Relaxed structures: amorphous Si79Ta21 oxide

A learned potential made each cell by melting and quenching, and set its density. DFT then relaxed only the atoms.

A cell of the glass (O55Si20Ta6), relaxed in r2SCAN:
81
Lattice="10.8157 0 0 0 10.8157 0 0 0 10.8157" pbc="T T T"
O 9.929 0.162 0.033
O 1.721 2.384 0.337
Si 0.899 3.761 0.413
Si 2.011 0.793 0.611
O 3.601 0.648 0.849
Ta 7.065 5.558 1.147
O 7.288 7.55 1.101
O 5.637 9.765 1.117
O 1.332 7.574 1.22
O 6.213 3.853 1.591
O 8.171 9.997 1.723
O 1.073 0.252 1.811
O 8.93 5.468 1.797
Si 6.919 8.971 1.794
Si 4.723 0.073 1.87
O 0.562 4.237 1.916
Ta 9.978 10.562 1.918
O 5.717 1.286 2.344
O 10.398 8.876 2.614
Si 10.197 5.038 2.698
Si 0.772 7.774 2.747
Si 5.874 2.849 2.81
O 6.456 5.906 3.084
O 3.883 10.189 3.074
O 9.729 0.995 3.311
O 0.126 6.383 3.293
O 6.534 8.722 3.343
O 4.457 3.132 3.567
O 1.877 8.452 3.704
O 9.633 3.962 3.758
O 7.057 3.113 3.904
O 4.289 7.662 3.872
Si 3.386 8.976 4.023
Ta 6.059 7.115 4.356
Si 8.405 3.488 4.694
Si 9.493 0.8 4.908
Si 3.9 2.81 5.043
O 8.559 10.285 4.982
O 2.342 3.299 5.106
O 7.831 7.54 5.157
O 4.012 1.249 5.457
O 8.776 2.118 5.485
O 3.527 9.504 5.565
O 0.07 0.691 5.715
O 8.364 4.67 5.818
O 5.146 6.185 5.847
Si 8.068 8.991 5.796
O 4.788 3.607 6.14
O 0.251 4.735 6.189
Si 3.601 0.044 6.448
Si 1.64 3.936 6.438
O 6.534 9.219 6.421
Si 4.447 5.056 6.79
Si 9.596 5.053 6.813
O 2.797 4.96 7.012
Si 0.795 1.059 7.125
O 9.053 8.979 7.083
O 2.183 0.26 7.151
O 9.624 6.613 7.245
O 1.164 2.638 7.333
O 4.663 10.723 7.71
O 9.325 4.224 8.176
O 5.162 5.204 8.236
Ta 5.895 9.35 8.157
O 10.662 0.455 8.3
Ta 8.966 7.821 8.558
O 7.367 6.78 8.697
O 5.047 7.793 8.702
Si 5.808 6.373 9.127
O 2.128 7.464 9.138
O 7.483 9.377 9.063
O 10.463 8.791 9.518
Si 9.328 4.659 9.724
Si 0.061 10.426 9.661
O 9.963 6.252 9.776
O 1.598 10.68 10.133
Ta 1.04 6.836 10.304
O 7.886 4.731 10.385
O 10.294 3.608 10.466
O 1.629 5.036 10.493
O 5.66 6.016 10.675

A cell of the glass (O55Si20Ta6), relaxed in r2SCAN:
81
Lattice="10.8157 0 0 0 10.8157 0 0 0 10.8157" pbc="T T T"
O 9.678 1.608 0.022
O 5.821 9.461 0.147
O 9.483 4.377 0.2
Si 1.888 8.154 0.209
O 3.288 8.951 0.221
O 9.823 7.135 0.301
Si 4.759 8.324 0.511
Ta 3.819 2.419 0.723
O 9.025 9.813 0.704
O 0.677 9.035 0.809
Si 9.404 2.923 0.948
O 2.117 6.865 1.139
Si 9.96 8.551 1.092
O 2.175 3.148 1.403
O 6.59 4.891 1.369
O 7.931 2.684 1.543
O 5.296 2.751 1.854
O 5.011 7.847 2.035
O 3.511 1.061 2.22
O 10.474 2.912 2.156
Si 6.681 3.481 2.179
Si 1.099 3.517 2.537
O 1.014 5.124 2.621
Si 2.161 6.229 2.617
O 9.676 8.18 2.635
O 3.703 5.727 2.88
Si 4.896 6.78 3.239
O 6.338 6.126 3.578
Si 4.054 0.709 3.681
O 6.892 3.486 3.773
O 1.832 7.274 3.796
O 4.123 9.921 3.923
O 1.544 3.119 4.032
O 9.279 10.413 3.977
O 5.552 1.243 4.059
Si 9.483 8.813 4.101
O 4.552 7.49 4.646
O 3.106 1.245 4.907
O 8.207 8.136 4.851
O 0.006 8.624 4.981
O 0.458 1.017 5.061
O 8.732 1.868 5.075
Ta 6.846 2.101 5.135
O 8.672 5.329 5.134
Ta 7.359 6.435 5.148
Si 9.731 0.598 5.176
Si 1.716 2.004 5.167
Si 1.391 7.858 5.229
Si 4.108 8.941 5.195
O 2.588 8.82 5.769
O 6.738 0.586 6.35
O 5.191 9.271 6.338
O 1.121 6.764 6.409
O 6.285 3.283 6.467
O 6.237 5.913 6.633
O 9.6 10.621 6.561
O 1.797 2.67 6.662
Si 6.29 10.107 7.181
Si 5.755 4.534 7.337
O 4.126 4.383 7.411
O 7.619 9.224 7.567
Si 9.194 9.631 7.749
O 10.133 8.305 7.827
Ta 2.549 3.628 8.11
Ta 0.485 6.813 8.21
O 1.523 5.103 8.494
O 5.554 10.515 8.55
O 6.272 4.437 8.847
O 9.859 5.818 8.878
O 9.465 10.488 9.083
O 1.526 7.694 9.495
O 2.776 2.601 9.577
Si 5.845 0.019 10.101
O 7.622 6.173 10.214
O 7.325 0.629 10.296
Si 9.167 5.84 10.364
O 4.937 6.985 10.403
Si 8.881 0.238 10.468
Ta 5.874 5.349 10.487
O 4.721 1.061 10.555
O 4.44 4.149 10.787

A cell of the glass (O52Si21Ta4), relaxed in r2SCAN:
77
Lattice="10.6473 0 0 0 10.6473 0 0 0 10.6473" pbc="T T T"
O 6.884 8.983 0.278
O 9.473 4.687 0.513
O 10.391 2.124 0.589
Ta 6.44 0.104 0.695
Si 0.611 0.761 0.724
O 2.186 1.252 0.74
O 4.6 0.256 0.905
O 3.266 7.065 1.119
Si 9.902 3.428 1.432
O 0.195 10.509 2.02
O 7.237 0.685 2.205
O 8.6 2.955 2.239
O 0.406 3.907 2.448
Si 2.761 7.205 2.698
O 1.584 8.33 2.7
O 5.78 2.943 2.91
O 2.89 3.237 3.088
O 2.131 5.785 3.089
Si 1.68 4.268 3.368
Ta 7.45 2.306 3.584
Ta 0.232 9.32 3.614
O 3.866 7.645 3.824
O 9.067 8.73 3.78
O 6.363 7.962 4.237
Ta 4.375 2.872 4.252
O 7.767 3.892 4.585
O 0.395 0.196 4.695
O 8.72 1.322 4.678
Si 7.906 8.004 4.734
O 6.013 1.433 4.89
O 1.313 4.117 4.929
O 8.423 6.488 4.865
Si 4.911 8.143 4.984
O 4.604 4.296 5.202
O 0.871 8.345 5.222
O 4.724 9.723 5.309
O 3.647 1.508 5.49
Si 9.957 0.974 5.637
Si 8.297 5.04 5.572
Si 4.943 0.592 5.818
O 7.758 8.857 6.115
Si 0.44 3.784 6.227
O 9.746 4.674 6.156
O 0.04 2.233 6.297
O 4.77 7.409 6.462
O 7.252 5.159 6.781
Si 0.795 8.108 6.816
O 9.482 0.038 6.874
O 9.883 8.049 7.238
O 1.433 6.716 7.337
Si 8.833 9.269 7.254
O 5.341 0.615 7.416
O 1.24 4.148 7.593
O 1.424 9.336 7.699
O 6.121 3.022 8.011
Si 4.986 7.016 8.039
Si 6.552 4.571 8.093
O 5.197 5.428 8.282
Si 1.062 5.537 8.403
Si 5.536 1.674 8.627
O 6.34 7.706 8.607
O 8.269 9.329 8.767
O 10.165 5.635 8.865
O 3.836 7.455 9.099
O 7.643 4.692 9.289
Si 1.571 9.57 9.291
O 4.185 1.895 9.529
O 3.027 10.246 9.529
Si 7.483 8.191 9.616
O 2.041 5.65 9.71
O 6.613 1.093 9.763
Si 8.926 5.489 9.875
O 0.459 10.537 9.989
O 1.541 8.164 10.094
Si 2.722 7.05 10.218
O 8.398 7 10.2
Si 3.448 0.811 10.497

A cell of the glass (O55Si20Ta6), relaxed in r2SCAN:
81
Lattice="10.8157 0 0 0 10.8157 0 0 0 10.8157" pbc="T T T"
O 2.001 4.237 0.096
O 10.779 10.811 0.081
Si 7.744 1.99 0.24
Si 6.007 7.3 0.435
O 0.848 8.445 0.604
Ta 2.941 5.712 0.899
O 4.483 6.996 0.914
O 9.046 9.159 1.066
Si 10.617 9.586 1.078
O 4.241 4.422 1.568
O 7.045 7.345 1.683
O 8.022 2.097 1.845
O 1.55 6.085 2.1
Si 8.366 8.137 2.137
O 9.583 7.08 2.344
O 9.015 4.467 2.512
O 0.236 9.978 2.602
Ta 10.575 5.546 2.852
Si 7.98 3.277 2.959
Si 4.911 4.296 3.025
O 6.409 3.712 3.057
O 0.719 3.938 3.379
O 7.956 8.966 3.456
O 1.558 1.56 3.719
O 4.922 5.756 3.696
O 3.807 3.432 3.909
Ta 0.999 10.677 4.168
O 5.445 9.569 4.319
O 8.497 2.804 4.424
Ta 2.041 3.276 4.528
O 2.684 9.811 4.501
O 10.559 6.138 4.591
Si 6.904 8.885 4.683
O 6.581 7.318 5.018
Si 5.163 6.544 5.077
Si 4.063 9.227 5.132
O 3.96 7.613 5.212
O 10.527 10.795 5.394
O 1.719 4.862 5.643
O 7.606 9.568 5.938
Si 8.23 2.76 6.029
Si 0.62 6.011 5.976
O 1.957 2.271 6.166
O 6.848 3.562 6.272
O 5.131 5.539 6.328
O 1.275 7.441 6.306
O 8.141 1.255 6.54
O 4.286 9.811 6.626
O 4.324 3.083 6.796
O 9.407 3.448 6.923
Si 5.533 4.131 6.994
O 9.981 8.866 7.019
O 10.359 5.773 7.15
Ta 8.844 10.397 7.158
Si 2.915 2.627 7.421
Si 0.697 8.55 7.362
O 1.764 9.762 7.351
Si 9.659 4.615 8.027
Ta 3.436 10.285 8.246
O 10.151 0.471 8.338
O 3.091 1.288 8.299
O 2.304 3.77 8.371
O 5.74 4.318 8.572
O 8.269 4.997 8.748
O 7.741 10.029 8.671
O 0.639 7.97 8.868
O 5.148 10.486 9.053
O 10.692 4.328 9.237
Si 1.273 3.614 9.613
Si 6.925 4.686 9.606
O 2.793 9.275 9.749
Si 10.431 1.101 9.783
O 0.914 2.063 9.83
Si 6.55 10.161 9.777
Si 1.685 8.135 10.069
O 2.417 6.706 10.194
O 9.138 1.947 10.256
O 6.497 6.043 10.346
O 6.269 8.737 10.521
O 7.059 3.402 10.597
O 6.903 0.627 10.749

A cell of the glass (O55Si20Ta6), relaxed in r2SCAN:
81
Lattice="10.8157 0 0 0 10.8157 0 0 0 10.8157" pbc="T T T"
O 9.998 4.205 0.088
O 2.439 7.684 0.141
Si 1.651 9.112 0.194
Ta 4.514 0.231 0.347
O 8.311 2.243 0.341
Si 8.865 0.849 0.97
O 6.157 4.447 1.071
O 1.092 5.614 1.085
O 4.664 1.882 1.315
O 10.441 1.047 1.374
Si 10.647 4.685 1.47
O 5.21 9.972 1.647
O 1.183 9.277 1.771
O 8.029 0.521 2.274
Ta 5.623 3.19 2.309
O 0.331 3.399 2.326
O 9.611 5.501 2.428
O 9.522 9.065 2.6
Si 0.128 1.848 2.692
Si 0.259 8.807 2.993
O 6.832 8.706 3.172
Si 5.637 9.792 3.219
O 7.076 2.748 3.264
O 0.406 7.256 3.447
O 1.421 1.287 3.48
O 4.497 4.027 3.527
Si 8.352 8.793 3.715
Si 9.924 6.316 3.805
O 4.325 9.196 3.929
O 6.008 0.361 3.952
O 9.893 1.584 3.962
O 4.038 6.573 3.98
Ta 7.849 1.045 4.197
O 8.712 7.309 4.274
O 0.532 9.595 4.445
Si 4.188 5.127 4.687
O 8.385 10.066 4.732
Si 3.996 7.939 4.857
O 10.219 5.293 4.989
Ta 0.75 1.101 5.348
O 2.808 4.796 5.43
O 2.528 8.126 5.463
O 7.915 1.875 5.818
O 5.409 5.215 5.766
Si 1.329 9.103 5.848
O 1.833 2.484 5.899
O 5.065 7.791 6.072
O 1.787 10.614 6.247
O 10.23 1.4 6.619
Si 2.097 3.925 6.591
Si 10.053 5.036 6.599
O 8.981 3.848 6.78
Si 5.439 6.425 6.874
O 0.494 8.457 7.021
O 0.722 4.549 7.079
Si 8.901 2.235 7.246
O 9.747 6.416 7.354
O 6.84 6.566 7.643
O 3.098 3.752 7.851
O 4.249 6.124 7.946
O 7.811 1.151 8.056
O 9.129 9.475 8.187
Ta 10.319 7.835 8.582
O 9.573 2.618 8.801
Si 3.811 4.83 8.822
O 6.596 8.813 8.976
Ta 7.764 10.366 9.003
Si 7.148 7.294 9.086
O 0.646 6.523 9.415
O 5.117 4.144 9.489
O 8.695 7.315 9.534
O 7.692 4.267 9.699
O 5.76 0.271 9.891
O 0.459 9.072 9.928
O 2.866 5.248 10.043
Si 8.938 3.309 10.084
O 6.302 6.445 10.198
Si 6.332 4.839 10.298
Si 1.738 6.271 10.567
O 8.621 10.533 10.659
O 2.805 10.296 10.769

A cell of the glass (O52Si21Ta4), relaxed in r2SCAN:
77
Lattice="10.6473 0 0 0 10.6473 0 0 0 10.6473" pbc="T T T"
Si 8.682 1.128 0.201
O 1.563 6.616 0.217
Si 4.636 8.172 0.291
O 2.828 1.018 0.382
O 3.379 4.694 0.448
O 5.785 9.318 0.47
O 0.105 8.911 0.927
O 9.807 1.822 1.12
O 5.302 1.541 1.232
O 7.712 0.373 1.258
Si 9.52 5.265 1.384
Si 0.845 7.528 1.366
O 7.902 5.361 1.556
O 4.708 7.304 1.641
Si 3.727 1.414 1.653
Ta 6.048 10.528 1.829
Si 3.935 4.318 1.937
O 10.281 6.59 1.898
O 5.566 4.256 2.07
O 3.32 2.839 2.303
O 10.093 4.077 2.357
O 1.977 8.084 2.351
Si 9.427 2.613 2.494
O 7.797 2.835 2.469
Si 7.117 4.316 2.515
O 3.938 0.032 2.564
O 3.501 5.475 2.999
Si 4.413 6.824 3.178
O 1.184 0.095 3.258
O 6.637 9.628 3.364
O 9.316 9.815 3.536
Ta 2.54 9.392 3.687
O 9.871 1.768 3.791
O 7.556 4.832 4.005
O 3.909 8.085 4.002
Si 10.428 0.259 4.058
O 5.699 6.439 4.065
Si 7.973 9.238 4.234
O 8.016 7.615 4.331
Si 7.175 6.262 4.654
O 1.314 8.53 4.816
O 3.353 10.289 5.298
O 7.801 10.06 5.591
O 0.041 10.61 5.648
Si 0.64 9.157 6.147
O 7.393 6.036 6.252
O 10.063 8.155 6.526
Ta 3.772 9.717 7.027
O 5.653 10.27 7.067
Si 7.278 10.307 7.099
O 1.83 9.282 7.22
O 4.179 7.882 7.275
O 7.867 1.145 7.539
Si 6.889 5.325 7.655
O 5.291 5.507 7.732
O 7.219 3.744 7.801
O 7.85 9.008 7.912
O 10.117 5.775 8.033
Ta 9.057 7.453 7.978
Si 4.365 6.676 8.342
Si 8.157 2.528 8.357
O 9.676 3.155 8.417
O 3.549 0.099 8.632
O 7.639 6.304 8.692
O 2.974 6.017 8.774
Si 10.331 4.529 9.045
O 10.081 8.21 9.294
O 1.245 4.301 9.471
O 1.18 10.26 9.618
O 5.042 7.273 9.688
O 7.842 2.141 9.919
Si 2.727 10.431 9.981
O 9.326 10.605 9.966
Si 2.284 5.384 10.088
Si 10.506 9.532 10.127
O 9.661 4.908 10.475
O 3.288 9.034 10.642
